Relaxed surfaces of Fe9O10 (P-1)

Miller indices refer to the conventional cell with roughly a = 5.4 Å, b = 6.1 Å, c = 6.9 Å, alpha = 103.3°, beta = 97.4°, gamma = 107.4°. A slab's termination, or an adsorbate's site, needn't be the most stable one. Unless it was free, the lattice is the bulk crystal's, which may come from another functional.

A (10-3) slab with O2H added as an adsorbate (36 Fe, 1 H and 42 O atoms, net moment 23 μB), relaxed in r2SCAN+U with the first 19 atoms held:
79
Lattice="6.1003 0 0 -0.2647 15.0942 0 0 0 20.9468" pbc="T T F"
O 1.599 4.383 5.794
Fe 2.995 2.847 5.947
Fe 5.812 8.969 5.911
O 1.186 10.39 5.896
Fe 0.047 0.056 5.955
O 1.273 1.61 5.978
O 4.707 4.578 5.954
Fe -0.01 5.99 6.015
O 1.315 7.409 5.96
O 4.269 7.653 6.049
Fe 2.729 9.031 5.979
Fe 2.973 12.218 6.011
O 4.691 13.503 6.035
O 4.661 1.74 6.083
Fe 2.925 5.903 6.057
O 4.366 10.721 6.056
Fe -0.111 11.985 6.148
O 1.325 13.284 6.064
Fe 0.056 3.142 6.204
O -0.129 8.968 8.037
Fe 4.574 1.446 8.081
Fe 1.589 1.595 8.134
O 3.171 2.903 8.127
O 6 2.96 8.144
Fe 4.451 4.513 8.124
O 2.9 9.001 8.145
O -0.188 12.005 8.101
Fe 4.347 13.63 8.056
Fe 1.366 13.661 8.083
O 0.041 0.109 8.232
O 5.779 6.146 8.19
O 3.01 6.2 8.205
Fe 1.36 7.448 8.175
Fe 4.455 7.668 8.22
Fe 1.313 10.475 8.152
Fe 4.398 10.48 8.202
O 2.781 12.001 8.197
O 3.154 0.068 8.343
O 4.375 13.463 10.128
O 4.624 1.637 10.248
Fe 0.037 6.034 10.199
O 4.396 7.526 10.246
O 4.205 10.633 10.224
O 1.329 13.519 10.211
O 1.513 1.574 10.323
Fe 3.036 3.009 10.323
Fe 0.035 3.167 10.261
O 4.478 4.595 10.258
Fe 2.978 5.958 10.257
Fe 2.819 9.073 10.336
O 1.377 10.647 10.253
Fe 5.862 12.015 10.291
Fe 2.864 12.157 10.335
O 1.61 4.518 10.428
O 1.641 7.444 10.39
Fe 2.858 15.052 10.399
Fe 5.823 15.062 10.383
O 5.959 6.194 12.246
Fe 4.682 7.706 12.171
Fe 1.357 10.353 12.206
Fe 1.483 1.636 12.296
O 3.205 6.001 12.31
O 2.721 11.837 12.298
O 2.759 0.061 12.382
O 0.038 0.306 12.389
Fe 4.628 4.519 12.424
O 3.136 9.024 12.408
Fe 4.484 10.764 12.433
O 0.03 11.88 12.438
Fe 4.487 1.362 12.5
O 3.102 2.847 12.539
O 0.117 3.21 12.49
O -0.066 9.042 12.536
Fe 1.274 13.495 12.458
Fe 1.529 4.716 12.646
Fe 1.528 7.539 12.643
O 1.552 7.027 14.531
O 1.565 5.553 14.611
H 2.382 5.422 15.105

A (10-3) slab with O2H added as an adsorbate (36 Fe, 1 H and 42 O atoms, net moment 25 μB), relaxed in r2SCAN+U with the first 19 atoms held:
79
Lattice="6.1003 0 0 -0.2647 15.0942 0 0 0 20.9468" pbc="T T F"
O 1.599 4.383 5.794
Fe 2.995 2.847 5.947
Fe 5.812 8.969 5.911
O 1.186 10.39 5.896
Fe 0.047 0.056 5.955
O 1.273 1.61 5.978
O 4.707 4.578 5.954
Fe -0.01 5.99 6.015
O 1.315 7.409 5.96
O 4.269 7.653 6.049
Fe 2.729 9.031 5.979
Fe 2.973 12.218 6.011
O 4.691 13.503 6.035
O 4.661 1.74 6.083
Fe 2.925 5.903 6.057
O 4.366 10.721 6.056
Fe -0.111 11.985 6.148
O 1.325 13.284 6.064
Fe 0.056 3.142 6.204
O -0.13 8.97 8.048
Fe 4.341 13.638 8.047
Fe 4.577 1.452 8.073
Fe 1.599 1.605 8.126
O 3.189 2.91 8.126
O 6.008 2.953 8.14
Fe 4.479 4.526 8.134
O 2.896 8.997 8.137
O -0.191 12.012 8.099
Fe 1.357 13.67 8.072
O 0.038 0.113 8.22
O 5.79 6.143 8.206
O 2.999 6.196 8.211
Fe 1.359 7.437 8.181
Fe 1.299 10.46 8.167
Fe 4.392 10.487 8.2
O 2.764 12.004 8.202
O 3.151 0.077 8.335
Fe 4.457 7.663 8.272
O 4.356 13.475 10.118
Fe 0.062 3.174 10.248
Fe 3.014 5.962 10.248
O 4.186 10.657 10.244
O 1.308 13.544 10.201
O 1.524 1.567 10.316
O 4.641 1.634 10.255
Fe 3.06 3.008 10.313
O 4.524 4.577 10.274
Fe 0.002 6.093 10.288
O 4.393 7.468 10.264
Fe 2.884 9.045 10.317
O 1.338 10.684 10.272
Fe 5.836 12.034 10.275
Fe 2.826 12.176 10.303
O 1.624 4.501 10.386
Fe 2.86 15.056 10.39
Fe 5.821 15.073 10.355
O 1.642 7.442 10.463
Fe 1.277 10.451 12.21
Fe 1.498 1.616 12.288
O 3.211 5.886 12.298
O 2.651 11.934 12.299
O 2.767 0.07 12.381
O 0.047 0.273 12.384
Fe 4.727 4.524 12.45
O 0.09 6.131 12.371
O 2.865 9.174 12.428
Fe 4.354 10.841 12.413
Fe 1.196 13.555 12.449
Fe 4.499 1.347 12.498
O 3.123 2.834 12.534
O 0.172 3.181 12.523
Fe 4.533 7.678 12.466
O -0.067 11.888 12.462
Fe 1.665 4.596 12.553
Fe 1.415 7.6 12.589
O -0.007 8.981 12.631
O 2.038 7.254 14.385
O 3.483 7.405 14.505
H 3.526 8.243 14.983

A (10-3) slab with O2H added as an adsorbate (36 Fe, 1 H and 42 O atoms, net moment 25 μB), relaxed in r2SCAN+U with the first 19 atoms held:
79
Lattice="6.1003 0 0 -0.2647 15.0942 0 0 0 20.9468" pbc="T T F"
O 1.599 4.383 5.794
Fe 2.995 2.847 5.947
Fe 5.812 8.969 5.911
O 1.186 10.39 5.896
Fe 0.047 0.056 5.955
O 1.273 1.61 5.978
O 4.707 4.578 5.954
Fe -0.01 5.99 6.015
O 1.315 7.409 5.96
O 4.269 7.653 6.049
Fe 2.729 9.031 5.979
Fe 2.973 12.218 6.011
O 4.691 13.503 6.035
O 4.661 1.74 6.083
Fe 2.925 5.903 6.057
O 4.366 10.721 6.056
Fe -0.111 11.985 6.148
O 1.325 13.284 6.064
Fe 0.056 3.142 6.204
O -0.129 8.97 8.043
Fe 4.578 1.454 8.078
Fe 1.596 1.605 8.129
O 3.181 2.907 8.131
O 6.004 2.96 8.144
Fe 4.461 4.522 8.129
O 2.894 9.006 8.132
O -0.19 12.012 8.102
Fe 4.345 13.637 8.052
Fe 1.363 13.67 8.077
O 0.043 0.115 8.227
O 5.783 6.138 8.185
O 2.99 6.193 8.201
Fe 1.355 7.446 8.176
Fe 4.449 7.662 8.241
Fe 1.303 10.466 8.166
Fe 4.395 10.485 8.208
O 2.77 12.004 8.209
O 3.155 0.075 8.343
O 4.366 13.471 10.126
Fe 0.008 6.075 10.227
O 4.379 7.484 10.216
O 1.319 13.538 10.215
O 1.524 1.575 10.317
O 4.638 1.644 10.258
Fe 3.053 3.015 10.328
Fe 0.063 3.19 10.255
O 4.5 4.591 10.275
Fe 2.994 5.972 10.251
Fe 2.86 9.053 10.32
O 4.192 10.644 10.258
O 1.353 10.682 10.276
Fe 5.847 12.033 10.284
Fe 2.842 12.176 10.314
O 1.638 4.503 10.414
O 1.628 7.446 10.427
Fe 2.865 15.062 10.398
Fe 5.824 15.078 10.367
Fe 1.309 10.451 12.219
Fe 1.5 1.637 12.288
O 3.215 5.996 12.324
O 0.046 6.146 12.266
Fe 4.582 7.695 12.315
O 2.694 11.903 12.31
O 2.77 0.083 12.386
O 0.052 0.289 12.388
Fe 4.697 4.546 12.425
Fe 4.402 10.836 12.43
Fe 4.511 1.381 12.5
O 3.119 2.866 12.547
O 0.14 3.19 12.51
O 2.84 9.077 12.465
O -0.025 11.903 12.465
Fe 1.219 13.564 12.457
Fe 1.615 4.645 12.638
Fe 1.398 7.587 12.593
O -0.017 9.012 12.603
O 1.601 7.074 14.446
O 1.58 5.621 14.612
H 2.368 5.507 15.157

A (10-3) slab with OH added as an adsorbate (36 Fe, 1 H and 41 O atoms, net moment 25 μB), relaxed in r2SCAN+U with the first 19 atoms held:
78
Lattice="6.1003 0 0 -0.2647 15.0942 0 0 0 20.9468" pbc="T T F"
O 1.599 4.383 5.794
Fe 2.995 2.847 5.947
Fe 5.812 8.969 5.911
O 1.186 10.39 5.896
Fe 0.047 0.056 5.955
O 1.273 1.61 5.978
O 4.707 4.578 5.954
Fe -0.01 5.99 6.015
O 1.315 7.409 5.96
O 4.269 7.653 6.049
Fe 2.729 9.031 5.979
Fe 2.973 12.218 6.011
O 4.691 13.503 6.035
O 4.661 1.74 6.083
Fe 2.925 5.903 6.057
O 4.366 10.721 6.056
Fe -0.111 11.985 6.148
O 1.325 13.284 6.064
Fe 0.056 3.142 6.204
Fe 4.577 1.427 8.011
O -0.133 8.973 8.039
O 3.203 2.885 8.143
Fe 4.474 4.523 8.138
O 2.9 9.004 8.123
O -0.195 12.011 8.102
Fe 4.344 13.627 8.062
Fe 1.361 13.657 8.089
Fe 1.591 1.596 8.153
O 5.982 2.926 8.161
O 5.778 6.134 8.192
O 3.011 6.176 8.184
Fe 1.353 7.437 8.159
Fe 4.45 7.67 8.247
Fe 1.302 10.465 8.175
Fe 4.395 10.482 8.213
O 2.771 12.001 8.203
O 0.02 0.123 8.25
O 3.164 0.091 8.354
O 4.354 13.476 10.123
Fe 2.987 5.987 10.227
O 4.365 7.478 10.24
O 4.189 10.642 10.249
O 1.323 13.535 10.192
O 1.504 1.589 10.312
Fe 3.036 3.027 10.321
Fe 0.054 3.2 10.269
O 4.489 4.604 10.296
Fe -0.018 6.091 10.261
O 1.619 7.435 10.304
Fe 2.851 9.061 10.32
O 1.352 10.683 10.289
Fe 5.844 12.046 10.305
Fe 2.844 12.165 10.336
O 1.613 4.54 10.374
Fe 2.861 15.052 10.415
Fe 5.815 15.071 10.403
O 4.6 1.65 10.539
Fe 1.26 10.464 12.236
Fe 1.51 1.638 12.301
O 2.763 11.856 12.32
O 2.714 0.068 12.359
O 0.009 0.357 12.374
O 3.167 5.968 12.403
O 0.011 6.175 12.353
Fe 1.319 7.621 12.449
Fe 4.499 7.704 12.352
O 3.093 2.901 12.49
O 0.183 3.249 12.479
Fe 4.677 4.54 12.47
Fe 1.639 4.636 12.538
O 2.704 9.041 12.493
Fe 4.422 10.749 12.468
O 0.04 11.991 12.453
Fe 1.3 13.531 12.484
Fe 4.553 1.508 12.551
O 5.827 9.21 12.643
O 4.561 1.469 14.336
H 5.089 0.709 14.61

A (10-3) slab with OH added as an adsorbate (36 Fe, 1 H and 41 O atoms, net moment 23 μB), relaxed in r2SCAN+U with the first 19 atoms held:
78
Lattice="6.1003 0 0 -0.2647 15.0942 0 0 0 20.9468" pbc="T T F"
O 1.599 4.383 5.794
Fe 2.995 2.847 5.947
Fe 5.812 8.969 5.911
O 1.186 10.39 5.896
Fe 0.047 0.056 5.955
O 1.273 1.61 5.978
O 4.707 4.578 5.954
Fe -0.01 5.99 6.015
O 1.315 7.409 5.96
O 4.269 7.653 6.049
Fe 2.729 9.031 5.979
Fe 2.973 12.218 6.011
O 4.691 13.503 6.035
O 4.661 1.74 6.083
Fe 2.925 5.903 6.057
O 4.366 10.721 6.056
Fe -0.111 11.985 6.148
O 1.325 13.284 6.064
Fe 0.056 3.142 6.204
O -0.132 8.969 8.043
Fe 4.587 1.439 8.071
Fe 1.598 1.59 8.099
O 6.015 2.977 8.131
Fe 4.493 4.528 8.117
O 2.9 8.999 8.126
O -0.192 12.01 8.105
Fe 4.345 13.635 8.057
Fe 1.362 13.66 8.086
O 0.05 0.104 8.22
O 3.19 2.927 8.204
O 5.787 6.131 8.21
O 3.016 6.176 8.183
Fe 1.356 7.435 8.158
Fe 4.454 7.671 8.246
Fe 1.301 10.466 8.175
Fe 4.396 10.484 8.212
O 2.765 11.993 8.209
O 3.156 0.07 8.316
O 4.339 13.484 10.122
O 4.653 1.642 10.159
Fe 3 5.968 10.209
O 4.375 7.447 10.241
O 1.332 13.562 10.223
O 1.617 1.633 10.258
Fe 0.087 3.146 10.255
O 4.471 4.519 10.287
Fe -0.009 6.062 10.263
O 1.628 7.408 10.303
Fe 2.852 9.051 10.312
O 4.184 10.636 10.251
O 1.341 10.689 10.289
Fe 5.833 12.071 10.299
Fe 2.842 12.166 10.327
Fe 3.115 0.014 10.38
Fe 6.082 0.025 10.385
Fe 3.11 2.957 10.351
O 1.674 4.483 10.38
Fe 1.251 10.475 12.231
O 3.307 2.834 12.335
O 0.028 6.173 12.337
O 2.745 11.859 12.318
O 2.764 0.064 12.385
O 5.955 0.248 12.375
Fe 1.371 1.631 12.435
O 3.21 5.936 12.399
Fe 1.302 7.638 12.434
Fe 4.497 7.688 12.35
O 0.015 11.987 12.446
O 0.249 3.289 12.512
Fe 4.739 4.504 12.474
Fe 1.699 4.636 12.525
O 2.696 9.037 12.483
Fe 4.403 10.743 12.459
Fe 1.239 13.55 12.456
O 5.82 9.204 12.636
Fe 4.321 1.154 12.892
O 4.36 1.405 14.708
H 4.985 0.892 15.227

A (10-3) slab with OH added as an adsorbate (36 Fe, 1 H and 41 O atoms, net moment 23 μB), relaxed in r2SCAN+U with the first 19 atoms held:
78
Lattice="6.1003 0 0 -0.2647 15.0942 0 0 0 20.9468" pbc="T T F"
O 1.599 4.383 5.794
Fe 2.995 2.847 5.947
Fe 5.812 8.969 5.911
O 1.186 10.39 5.896
Fe 0.047 0.056 5.955
O 1.273 1.61 5.978
O 4.707 4.578 5.954
Fe -0.01 5.99 6.015
O 1.315 7.409 5.96
O 4.269 7.653 6.049
Fe 2.729 9.031 5.979
Fe 2.973 12.218 6.011
O 4.691 13.503 6.035
O 4.661 1.74 6.083
Fe 2.925 5.903 6.057
O 4.366 10.721 6.056
Fe -0.111 11.985 6.148
O 1.325 13.284 6.064
Fe 0.056 3.142 6.204
O -0.135 8.973 8.045
Fe 4.578 1.453 8.079
Fe 1.594 1.606 8.119
O 3.175 2.914 8.139
O 6.007 2.97 8.138
Fe 4.462 4.521 8.131
O 2.898 9.002 8.128
O -0.191 12.012 8.107
Fe 4.349 13.638 8.053
Fe 1.358 13.667 8.084
O 0.052 0.111 8.224
O 5.773 6.136 8.203
O 3.004 6.178 8.188
Fe 1.349 7.436 8.16
Fe 4.45 7.668 8.249
Fe 1.3 10.465 8.176
Fe 4.396 10.484 8.211
O 2.765 12.002 8.216
O 3.149 0.072 8.324
O 4.354 13.483 10.131
O 4.635 1.633 10.192
Fe 0.038 3.167 10.249
Fe 2.99 5.962 10.211
O 4.361 7.46 10.247
O 1.333 13.561 10.238
O 1.521 1.574 10.317
O 4.489 4.578 10.302
Fe -0.016 6.071 10.26
O 1.622 7.415 10.315
Fe 2.85 9.05 10.315
O 4.189 10.639 10.252
O 1.349 10.689 10.294
Fe 5.846 12.063 10.304
Fe 2.85 12.162 10.318
Fe 6.061 0.007 10.389
Fe 3.067 2.98 10.352
O 1.631 4.501 10.4
Fe 2.868 15.089 10.369
Fe 1.261 10.473 12.236
Fe 1.451 1.675 12.285
O 2.766 11.864 12.319
O 2.805 0.086 12.386
O 6.069 0.379 12.404
O 3.195 5.925 12.422
O 0.014 6.165 12.355
Fe 1.287 7.642 12.435
Fe 4.486 7.682 12.356
O 3.194 2.789 12.497
O 0.222 3.25 12.519
Fe 4.704 4.501 12.469
Fe 1.659 4.657 12.542
O 2.692 9.036 12.49
Fe 4.421 10.741 12.459
O 0.043 12.001 12.457
Fe 1.315 13.528 12.464
O 5.816 9.207 12.64
Fe 4.363 1.197 12.924
O 4.42 1.297 14.752
H 5.118 0.806 15.192

A (10-3) slab with O added as an adsorbate (36 Fe and 41 O atoms, net moment 26 μB), relaxed in r2SCAN+U with the first 19 atoms held:
77
Lattice="6.1003 0 0 -0.2647 15.0942 0 0 0 20.9468" pbc="T T F"
O 1.599 4.383 5.794
Fe 2.995 2.847 5.947
Fe 5.812 8.969 5.911
O 1.186 10.39 5.896
Fe 0.047 0.056 5.955
O 1.273 1.61 5.978
O 4.707 4.578 5.954
Fe -0.01 5.99 6.015
O 1.315 7.409 5.96
O 4.269 7.653 6.049
Fe 2.729 9.031 5.979
Fe 2.973 12.218 6.011
O 4.691 13.503 6.035
O 4.661 1.74 6.083
Fe 2.925 5.903 6.057
O 4.366 10.721 6.056
Fe -0.111 11.985 6.148
O 1.325 13.284 6.064
Fe 0.056 3.142 6.204
Fe 4.576 1.442 8.044
O -0.133 8.975 8.041
Fe 1.593 1.604 8.136
O 3.196 2.901 8.142
Fe 4.476 4.527 8.136
O 2.9 9.003 8.125
O -0.19 12.012 8.102
Fe 4.342 13.631 8.053
Fe 1.363 13.661 8.082
O 0.029 0.122 8.229
O 5.991 2.942 8.154
O 5.78 6.138 8.194
O 3.011 6.177 8.188
Fe 1.354 7.439 8.16
Fe 4.451 7.672 8.248
Fe 1.303 10.466 8.176
Fe 4.398 10.484 8.213
O 2.771 11.999 8.204
O 3.156 0.09 8.334
O 4.354 13.484 10.115
Fe 2.991 5.983 10.223
O 4.368 7.474 10.244
O 1.326 13.547 10.199
O 1.511 1.592 10.306
Fe 3.047 3.016 10.321
Fe 0.043 3.183 10.269
O 4.493 4.601 10.297
Fe -0.012 6.089 10.26
O 1.624 7.433 10.31
Fe 2.854 9.063 10.317
O 4.192 10.646 10.251
O 1.354 10.689 10.29
Fe 5.846 12.059 10.302
Fe 2.846 12.17 10.327
O 4.611 1.639 10.408
O 1.617 4.53 10.391
Fe 2.861 15.069 10.394
Fe 5.818 15.083 10.365
Fe 1.262 10.479 12.236
O 6.088 0.379 12.339
Fe 1.499 1.652 12.293
O 2.764 11.869 12.317
O 2.74 0.094 12.361
O 3.186 5.958 12.411
O 0.022 6.182 12.356
Fe 1.31 7.642 12.445
Fe 4.496 7.716 12.352
O 0.045 12.006 12.448
O 3.163 2.858 12.465
O 0.208 3.254 12.512
Fe 4.707 4.551 12.465
Fe 1.656 4.653 12.544
O 2.703 9.046 12.491
Fe 4.425 10.768 12.467
Fe 1.309 13.545 12.485
Fe 4.523 1.418 12.596
O 5.825 9.22 12.64
O 4.542 1.371 14.32

A (10-3) slab with O added as an adsorbate (36 Fe and 41 O atoms, net moment 24 μB), relaxed in r2SCAN+U with the first 19 atoms held:
77
Lattice="6.1003 0 0 -0.2647 15.0942 0 0 0 20.9468" pbc="T T F"
O 1.599 4.383 5.794
Fe 2.995 2.847 5.947
Fe 5.812 8.969 5.911
O 1.186 10.39 5.896
Fe 0.047 0.056 5.955
O 1.273 1.61 5.978
O 4.707 4.578 5.954
Fe -0.01 5.99 6.015
O 1.315 7.409 5.96
O 4.269 7.653 6.049
Fe 2.729 9.031 5.979
Fe 2.973 12.218 6.011
O 4.691 13.503 6.035
O 4.661 1.74 6.083
Fe 2.925 5.903 6.057
O 4.366 10.721 6.056
Fe -0.111 11.985 6.148
O 1.325 13.284 6.064
Fe 0.056 3.142 6.204
O -0.133 8.967 8.042
Fe 4.581 1.43 8.071
Fe 1.59 1.582 8.115
O 6.016 2.962 8.129
Fe 4.491 4.532 8.109
O 2.9 8.997 8.128
O -0.191 12.012 8.106
Fe 4.339 13.63 8.058
Fe 1.367 13.654 8.094
O 0.05 0.106 8.233
O 3.17 2.917 8.195
O 5.784 6.125 8.21
O 3.016 6.174 8.184
Fe 1.353 7.436 8.159
Fe 4.45 7.67 8.249
Fe 1.303 10.465 8.179
Fe 4.396 10.484 8.216
O 2.772 11.993 8.207
O 3.145 0.078 8.335
O 4.642 1.651 10.145
O 4.347 13.484 10.123
Fe 0.071 3.159 10.241
Fe 2.984 5.978 10.221
O 4.373 7.442 10.243
O 1.347 13.554 10.222
O 1.597 1.627 10.319
Fe 3.114 2.982 10.317
O 1.657 4.488 10.344
O 4.458 4.512 10.287
Fe -0.017 6.055 10.264
O 1.617 7.41 10.303
Fe 2.856 9.049 10.32
O 4.19 10.635 10.251
O 1.35 10.68 10.291
Fe 5.845 12.06 10.306
Fe 2.843 12.158 10.343
Fe 3.147 0.005 10.421
Fe 5.802 15.088 10.374
Fe 1.255 10.464 12.24
O 0.021 0.294 12.327
Fe 1.411 1.605 12.347
O 3.114 2.857 12.31
O 0.02 6.126 12.333
O 2.756 11.844 12.322
O 2.762 0.09 12.409
O 0.23 3.22 12.444
O 3.214 5.916 12.386
Fe 1.276 7.622 12.438
Fe 4.482 7.662 12.363
O 0.025 11.978 12.439
Fe 4.71 4.449 12.491
Fe 1.684 4.609 12.509
O 2.684 9.014 12.482
Fe 4.411 10.73 12.473
Fe 1.248 13.556 12.488
O 5.812 9.182 12.631
Fe 4.383 1.176 13.045
O 4.569 1.591 14.666

A (10-3) slab with O added as an adsorbate (36 Fe and 41 O atoms, net moment 24 μB), relaxed in r2SCAN+U with the first 19 atoms held:
77
Lattice="6.1003 0 0 -0.2647 15.0942 0 0 0 20.9468" pbc="T T F"
O 1.599 4.383 5.794
Fe 2.995 2.847 5.947
Fe 5.812 8.969 5.911
O 1.186 10.39 5.896
Fe 0.047 0.056 5.955
O 1.273 1.61 5.978
O 4.707 4.578 5.954
Fe -0.01 5.99 6.015
O 1.315 7.409 5.96
O 4.269 7.653 6.049
Fe 2.729 9.031 5.979
Fe 2.973 12.218 6.011
O 4.691 13.503 6.035
O 4.661 1.74 6.083
Fe 2.925 5.903 6.057
O 4.366 10.721 6.056
Fe -0.111 11.985 6.148
O 1.325 13.284 6.064
Fe 0.056 3.142 6.204
O -0.134 8.966 8.042
Fe 4.579 1.431 8.069
Fe 1.583 1.539 8.117
O -0.03 2.923 8.13
Fe 4.515 4.537 8.11
O 2.899 8.998 8.129
O -0.198 12.007 8.107
Fe 1.339 13.64 8.098
Fe 4.308 13.625 8.051
O 6.097 0.064 8.229
O 3.215 2.947 8.191
O 5.79 6.127 8.213
O 3.022 6.177 8.183
Fe 1.357 7.432 8.158
Fe 1.297 10.461 8.18
Fe 4.392 10.482 8.216
O 2.762 11.991 8.206
O 3.09 0.114 8.327
Fe 4.45 7.671 8.252
O 4.639 1.648 10.144
O 4.324 13.486 10.114
Fe 0.068 3.154 10.241
Fe 2.985 5.979 10.222
O 4.37 7.446 10.245
O 1.337 13.555 10.222
O 1.592 1.627 10.314
Fe 3.106 2.993 10.28
O 1.65 4.495 10.334
O 4.46 4.519 10.292
Fe -0.021 6.059 10.274
O 1.615 7.41 10.305
Fe 2.85 9.049 10.322
O 4.182 10.638 10.251
O 1.341 10.682 10.294
Fe 5.829 12.062 10.308
Fe 2.829 12.156 10.348
Fe 3.14 0.004 10.427
Fe 5.792 15.091 10.364
Fe 1.242 10.468 12.242
O 0.032 0.29 12.324
Fe 1.419 1.618 12.34
O 3.093 2.863 12.287
O 0.012 6.13 12.341
O 2.746 11.844 12.324
O 2.769 0.094 12.412
O 0.225 3.223 12.422
O 3.204 5.915 12.387
Fe 1.273 7.622 12.441
Fe 4.478 7.654 12.369
O 0.014 11.982 12.438
Fe 4.691 4.429 12.501
Fe 1.672 4.616 12.5
O 2.675 9.018 12.483
Fe 4.4 10.723 12.475
Fe 1.229 13.568 12.483
O 5.803 9.185 12.634
Fe 4.391 1.186 13.033
O 4.597 1.729 14.616

A (10-3) slab with O added as an adsorbate (36 Fe and 41 O atoms, net moment 24 μB), relaxed in r2SCAN+U with the first 19 atoms held:
77
Lattice="6.1003 0 0 -0.2647 15.0942 0 0 0 20.9468" pbc="T T F"
O 1.599 4.383 5.794
Fe 2.995 2.847 5.947
Fe 5.812 8.969 5.911
O 1.186 10.39 5.896
Fe 0.047 0.056 5.955
O 1.273 1.61 5.978
O 4.707 4.578 5.954
Fe -0.01 5.99 6.015
O 1.315 7.409 5.96
O 4.269 7.653 6.049
Fe 2.729 9.031 5.979
Fe 2.973 12.218 6.011
O 4.691 13.503 6.035
O 4.661 1.74 6.083
Fe 2.925 5.903 6.057
O 4.366 10.721 6.056
Fe -0.111 11.985 6.148
O 1.325 13.284 6.064
Fe 0.056 3.142 6.204
O -0.129 8.97 8.033
Fe 4.563 1.417 8.06
Fe 1.591 1.582 8.096
Fe 4.493 4.525 8.11
O 2.906 8.999 8.119
Fe 4.332 13.643 8.056
Fe 1.369 13.662 8.068
O 0.043 0.107 8.215
O 3.176 2.916 8.174
O 5.997 2.953 8.178
O 5.789 6.124 8.196
O 3.029 6.18 8.169
Fe 1.36 7.426 8.157
Fe 4.46 7.661 8.243
Fe 1.303 10.457 8.175
Fe 4.399 10.477 8.194
O -0.196 12.037 8.155
O 2.777 11.992 8.188
O 3.131 0.062 8.282
O 4.255 13.594 10.12
O 1.685 1.528 10.236
O 4.528 1.512 10.162
Fe 0.057 3.07 10.245
Fe 2.997 5.982 10.221
O 4.384 7.451 10.232
O 4.233 10.659 10.221
O 1.422 13.613 10.188
Fe 3.057 3.025 10.325
O 1.673 4.512 10.292
O 4.461 4.501 10.262
Fe -0.009 6.048 10.263
O 1.624 7.416 10.287
Fe 2.878 9.037 10.303
O 1.42 10.651 10.26
Fe 2.86 12.122 10.328
Fe 5.846 12.088 10.31
Fe 0.003 0.017 10.395
Fe 3.133 0.029 10.396
Fe 1.271 10.446 12.198
O 0.13 0.183 12.345
O 3.061 2.923 12.291
O 0.111 3.278 12.28
O 0.014 6.173 12.335
O 2.768 11.818 12.305
O 0.037 12.008 12.3
O 2.698 15.056 12.323
Fe 1.59 4.6 12.448
O 3.162 5.94 12.365
Fe 1.353 7.59 12.437
Fe 4.527 7.656 12.351
Fe 4.421 10.697 12.438
Fe 1.489 1.605 12.506
Fe 4.612 4.439 12.5
O 2.728 9.015 12.465
Fe 1.29 13.579 12.468
O 5.835 9.216 12.616
Fe 4.5 1.061 13.013
O 4.616 1.631 14.594

A (10-3) slab (36 Fe and 40 O atoms, net moment 24 μB), relaxed in r2SCAN+U with the first 19 atoms held:
76
Lattice="6.1003 0 0 -0.2647 15.0942 0 0 0 20.9468" pbc="T T F"
O 1.599 4.383 5.794
Fe 2.995 2.847 5.947
Fe 5.812 8.969 5.911
O 1.186 10.39 5.896
Fe 0.047 0.056 5.955
O 1.273 1.61 5.978
O 4.707 4.578 5.954
Fe -0.01 5.99 6.015
O 1.315 7.409 5.96
O 4.269 7.653 6.049
Fe 2.729 9.031 5.979
Fe 2.973 12.218 6.011
O 4.691 13.503 6.035
O 4.661 1.74 6.083
Fe 2.925 5.903 6.057
O 4.366 10.721 6.056
Fe -0.111 11.985 6.148
O 1.325 13.284 6.064
Fe 0.056 3.142 6.204
O -0.135 8.968 8.04
Fe 4.585 1.44 8.077
Fe 1.59 1.554 8.12
O -0.041 2.927 8.14
Fe 4.516 4.53 8.118
O 2.897 8.998 8.124
O -0.201 12.005 8.104
Fe 1.341 13.644 8.085
Fe 4.309 13.629 8.052
O 6.092 0.074 8.235
O 3.232 2.944 8.207
O 5.791 6.129 8.208
O 3.018 6.176 8.183
Fe 1.356 7.437 8.155
Fe 4.451 7.674 8.243
Fe 1.296 10.464 8.177
Fe 4.389 10.482 8.212
O 2.758 11.986 8.2
O 3.107 0.116 8.32
O 4.31 13.481 10.108
O 4.649 1.66 10.228
Fe 2.992 5.986 10.211
O 4.372 7.454 10.238
O 4.176 10.634 10.248
O 1.319 13.537 10.196
O 1.609 1.646 10.269
Fe 3.068 2.99 10.322
Fe 0.077 3.148 10.27
O 4.458 4.531 10.283
Fe -0.018 6.072 10.265
O 1.618 7.415 10.3
Fe 2.844 9.056 10.315
O 1.332 10.681 10.289
Fe 5.814 12.065 10.299
Fe 2.824 12.159 10.342
Fe 6.098 -0.001 10.362
O 1.648 4.499 10.369
Fe 2.821 15.08 10.408
Fe 1.239 10.478 12.234
O 6.03 0.178 12.349
O 3.244 2.92 12.343
O 0.018 6.169 12.338
O 2.732 11.845 12.32
O 2.725 0.06 12.401
Fe 1.394 1.617 12.444
O 3.19 5.957 12.39
Fe 1.292 7.637 12.437
Fe 4.48 7.697 12.353
O -0.005 11.977 12.44
Fe 4.417 1.239 12.495
O 0.212 3.269 12.534
Fe 4.725 4.526 12.454
Fe 1.687 4.621 12.516
O 2.687 9.032 12.487
Fe 4.391 10.742 12.463
Fe 1.176 13.587 12.47
O 5.812 9.195 12.647
